Relaxed structures: P4/mmm FeNi(001) on Fm-3m Rh(100)

5 cells of FeNi(001) on 4 of Rh(100), with [2-10] along [011]; the film is strained by −3.9% and −3.9% in the plane and +4.3% along its normal. The learned potential PET-MAD placed the film on the substrate, for up to three pairs of terminations. DFT then relaxed up to 6 Å on each side of the interface, with the rest of the substrate held and the rest of the film rigid, and the same atoms of each slab alone.

The interface (20 Fe, 20 Ni and 28 Rh atoms), relaxed in r2SCAN+rVV10:
68
Lattice="5.3662 0 0 0 5.3662 0 0 0 40.32" pbc="T T F"
Rh 0.005 2.68 7
Rh 2.688 2.68 7
Rh 0.005 5.363 7
Rh 2.688 5.363 7
Rh 1.343 1.339 8.809
Rh 4.026 1.339 8.809
Rh 1.343 4.022 8.809
Rh 4.026 4.022 8.809
Rh 0.001 0 10.702
Rh 2.684 0 10.702
Rh 0.001 2.683 10.702
Rh 2.684 2.683 10.702
Rh 1.342 1.342 12.596
Rh 4.025 1.342 12.596
Rh 1.342 4.025 12.596
Rh 4.025 4.025 12.596
Rh 2.687 0.008 14.485
Rh 2.676 2.687 14.485
Rh 5.362 2.676 14.485
Rh 0.007 5.363 14.485
Rh 4.024 1.343 16.28
Rh 1.342 4.024 16.28
Rh 1.34 1.342 16.442
Rh 4.024 4.026 16.419
Rh 5.024 0.307 18.405
Rh 3.019 2.382 18.403
Rh 0.302 3.025 18.404
Rh 2.376 5.029 18.404
Fe 4.021 4.029 20.317
Fe 2.968 0.838 20.48
Fe 5.075 1.854 20.48
Fe 1.846 2.975 20.48
Fe 0.83 5.082 20.481
Ni 4.558 0.258 22.273
Ni 1.338 1.346 22.273
Ni 3.484 2.434 22.273
Ni 0.25 3.492 22.273
Ni 2.426 4.566 22.273
Fe 2.948 0.813 24.104
Fe 5.094 1.879 24.104
Fe 1.87 2.956 24.104
Fe 4.021 4.029 24.12
Fe 0.805 5.102 24.104
Ni 4.557 0.273 25.945
Ni 1.337 1.346 25.945
Ni 3.484 2.419 25.945
Ni 0.264 3.493 25.945
Ni 2.411 4.566 25.945
Fe 2.947 0.809 27.789
Fe 5.094 1.883 27.789
Fe 1.874 2.956 27.789
Fe 4.021 4.029 27.789
Fe 0.801 5.102 27.789
Ni 4.557 0.273 29.633
Ni 1.337 1.346 29.633
Ni 3.484 2.419 29.633
Ni 0.264 3.493 29.633
Ni 2.411 4.566 29.633
Fe 2.947 0.809 31.477
Fe 5.094 1.883 31.477
Fe 1.874 2.956 31.477
Fe 4.021 4.029 31.477
Fe 0.801 5.102 31.477
Ni 4.557 0.273 33.322
Ni 1.337 1.346 33.322
Ni 3.484 2.419 33.322
Ni 0.264 3.493 33.322
Ni 2.411 4.566 33.322

The strained slab of P4/mmm FeNi(001) alone (20 Fe and 20 Ni atoms), relaxed in r2SCAN+rVV10:
40
Lattice="5.3662 0 0 0 5.3662 0 0 0 25.92" pbc="T T F"
Fe 2.945 0.81 6.524
Fe 5.092 1.884 6.524
Fe 1.872 2.957 6.524
Fe 4.019 4.03 6.524
Fe 0.799 5.103 6.524
Ni 4.555 0.274 8.349
Ni 1.335 1.347 8.349
Ni 3.482 2.42 8.349
Ni 0.262 3.493 8.349
Ni 2.409 4.567 8.349
Fe 2.945 0.81 10.194
Fe 5.092 1.884 10.194
Fe 1.872 2.957 10.194
Fe 4.019 4.03 10.194
Fe 0.799 5.103 10.194
Ni 4.555 0.274 12.038
Ni 1.335 1.347 12.038
Ni 3.482 2.42 12.038
Ni 0.262 3.493 12.038
Ni 2.409 4.567 12.038
Fe 2.945 0.81 13.882
Fe 5.092 1.884 13.882
Fe 1.872 2.957 13.882
Fe 4.019 4.03 13.882
Fe 0.799 5.103 13.882
Ni 4.555 0.274 15.726
Ni 1.335 1.347 15.726
Ni 3.482 2.42 15.726
Ni 0.262 3.493 15.726
Ni 2.409 4.567 15.726
Fe 2.945 0.81 17.57
Fe 5.092 1.884 17.57
Fe 1.872 2.957 17.57
Fe 4.019 4.03 17.57
Fe 0.799 5.103 17.57
Ni 4.555 0.274 19.415
Ni 1.335 1.347 19.415
Ni 3.482 2.42 19.415
Ni 0.262 3.493 19.415
Ni 2.409 4.567 19.415
